Relaxed crystal structures

Ba2HgO (Cmme), relaxed in PBE:
{"group": "Cmme", "cell": {"a": 6.422, "b": 14.212, "c": 6.477}, "sites": [["O", "4a", 0.25, 0, 0], ["Ba", "8m", 0, 0.0992, 0.198], ["Hg", "4g", 0, 0.25, 0.7054]]}

Ba2TlO (Cmme), relaxed in PBE:
{"group": "Cmme", "cell": {"a": 6.336, "b": 14.438, "c": 6.782}, "sites": [["O", "4a", 0.25, 0, 0], ["Ba", "8m", 0, 0.0997, 0.1857], ["Tl", "4g", 0, 0.25, 0.651]]}
